Relaxed structures: amorphous Ge29Al21Te50 oxide

A learned potential made each cell by melting and quenching, and DFT then relaxed it at 0 K.

A cell of the glass, with its volume free (Al6Ge10O63Te17), relaxed in r2SCAN+rVV10:
96
Lattice="11.3563 0 0 0 11.3563 0 0 0 11.3563" pbc="T T T"
O 9.979 4.425 0.056
O 0.203 10.81 0.206
O 6.205 9.444 0.555
Te 7.871 5.832 0.765
Te 2.053 10.943 0.788
O 2.422 2.481 0.903
Al 10.028 2.846 1.115
O 8.889 10.026 1.069
O 5.506 2.587 1.293
O 6.361 6.807 1.414
Ge 10.278 10.998 1.45
Te 4.338 6.659 1.598
O 8.427 3.328 1.747
O 4.656 11.272 1.833
O 9.847 1.221 1.878
O 9.077 6.659 1.862
O 1.896 9.428 1.853
Al 5.462 9.678 2.107
O 11.31 3.53 2.325
Al 1.56 2.694 2.41
O 4.358 8.35 2.359
O 2.415 6.448 2.482
O 1.437 0.948 2.719
O 10.845 10.068 2.849
Te 4.814 1.451 2.935
Te 10.928 5.447 2.882
O 4.669 5.606 3.136
Ge 7.761 2.731 3.232
O 6.691 1.289 3.252
O 2.596 3.758 3.324
Te 0.772 8.83 3.484
O 6.429 9.758 3.589
O 6.796 4.057 3.826
O 9.569 5.071 4.086
Te 2.854 5.444 4.066
O 0.783 5.573 4.338
Te 8.707 8.892 4.27
O 8.79 10.779 4.341
Al 1.312 0.394 4.382
O 9.02 2.286 4.369
O 4.462 0.178 4.478
O 1.679 10.028 4.571
O 10.523 8.486 4.851
Ge 5.728 10.469 5.048
Ge 9.486 0.807 5.173
O 2.134 1.714 5.214
O 11.191 0.619 5.26
Ge 6.572 4.709 5.445
O 6.793 6.463 5.405
Al 9.679 4.452 5.745
O 11.038 3.357 5.785
O 4.939 4.26 5.809
O 6.74 0.254 5.966
O 7.886 8.783 5.967
O 5.227 9.116 6.058
O 8.019 3.996 6.279
Ge 6.335 7.781 6.508
Te 1.115 2.504 6.582
O 2.209 4.033 6.611
O 9.106 0.983 6.876
O 9.876 5.699 6.985
Al 3.898 3.847 7.12
O 4.821 6.909 7.304
O 4.127 2.137 7.424
Te 7.433 0.318 7.73
Te 11.09 6.958 7.677
O 6.822 2.144 7.938
O 6.469 4.895 8.072
O 6.916 7.796 8.231
O 9.772 8.196 8.216
O 5.476 11.25 8.422
Te 7.809 3.645 8.581
O 3.891 4.752 8.65
Te 3.887 0.867 8.731
O 1.081 8.527 8.742
O 11.061 3.445 8.851
Te 5.134 6.142 8.994
Te 2.861 8.865 8.97
Ge 8.329 8.086 9.226
O 11.056 6.188 9.411
Te 10.867 1.598 9.474
O 9.03 1.672 9.488
O 2.275 2.35 9.521
O 3.476 7.275 9.743
O 8.176 9.732 9.803
Ge 11.202 4.627 10.199
O 4.631 1.723 10.294
O 6.868 3.442 10.31
O 8.229 6.84 10.439
O 2.759 9.923 10.593
Te 2.973 3.519 10.809
O 1.463 4.707 10.89
O 7.242 0.673 11.128
Ge 6.189 2.047 11.16
O 11.165 2.169 11.21
Ge 7.548 10.318 11.337

A cell of the glass, with its volume free (Al6Ge10O63Te17), relaxed in r2SCAN+rVV10:
96
Lattice="11.2143 0 0 0 11.2143 0 0 0 11.2143" pbc="T T T"
Al 9.444 2.632 0.137
O 7.45 9.046 0.362
Te 2.668 3.122 0.518
O 9.297 10.617 0.557
O 8.739 4.223 0.82
Te 3.737 7.884 0.787
O 4.36 6.106 0.852
Te 7.244 7.084 1.085
O 3.373 1.322 1.162
O 8.212 1.739 1.2
O 9.152 7.493 1.237
Te 7.523 11.124 1.183
O 0.647 0.152 1.33
O 10.81 2.856 1.341
Te 7.345 3.843 1.964
Ge 0.069 1.48 2.269
O 6.209 8.121 2.4
O 7.423 5.717 2.532
O 2.929 7.568 2.467
Ge 2.927 0.771 2.774
O 1.581 1.898 3.148
O 2.634 10.328 3.23
O 10.027 0.89 3.372
Te 10.207 5.417 3.409
O 0.383 6.636 3.423
O 8.529 3.502 3.496
O 2.404 4.722 3.52
Al 2.112 6.483 3.564
O 4.397 1.259 3.67
O 7.217 1.139 3.847
O 5.057 6.043 3.924
Ge 8.819 1.862 4.149
Te 5.208 7.929 4.062
O 11.091 3.834 4.204
O 5.912 3.304 4.431
O 0.42 9.298 4.819
Te 1.683 3.647 4.892
O 5.807 10.437 4.927
Te 5.702 1.234 5.036
O 9.426 5.988 5.04
Ge 5.385 4.783 5.129
O 2.597 7.127 5.126
O 6.737 8.002 5.086
O 8.837 9.361 5.14
Te 2.231 9.827 5.17
O 1.853 0.438 5.451
O 9.296 2.103 5.797
Ge 7.199 9.658 5.815
O 3.861 4.581 5.989
O 6.797 5.508 5.973
Ge 10.33 9.316 6.013
O 1.336 5.014 6.148
O 7.642 0.205 6.41
Te 8.49 4.734 6.436
Ge 2.851 6.056 6.524
O 4.415 7.051 6.88
O 10.412 10.869 6.882
Al 1.48 0.497 7.193
O 10.551 8.081 7.234
O 1.629 9.913 7.283
Te 9.097 0.934 7.436
O 6.804 9.046 7.432
O 7.242 3.633 7.669
O 3.099 0.972 7.818
O 0.405 1.703 7.754
O 8.765 5.964 7.84
O 2.165 6.403 8.125
Te 5.619 6.526 8.251
O 5.516 0.134 8.411
O 4.729 4.879 8.607
Ge 9.846 7.171 8.554
O 8.386 10.773 8.906
O 0.197 4.08 9.156
O 3.591 9.647 9.23
Te 6.703 9.986 9.152
Al 0.505 2.385 9.327
Ge 1.231 5.457 9.307
Te 1.692 9.04 9.251
Te 3.814 0.368 9.401
Te 6.684 3.238 9.451
O 11.151 6.664 9.596
O 8.729 7.969 9.644
O 4.742 7.078 9.828
O 8.461 2.847 9.852
O 1.441 10.858 9.853
O 2.077 2.264 10.168
O 10.572 1.471 10.361
O 6.459 4.85 10.444
O 2.492 5.064 10.475
Al 4.441 5.231 10.454
O 10.898 9.321 10.578
O 6.55 0.245 10.84
O 2.145 7.972 11.008
Al 11.145 11.077 10.977
O 4.385 3.503 11.139
Ge 9.299 8.815 11.163
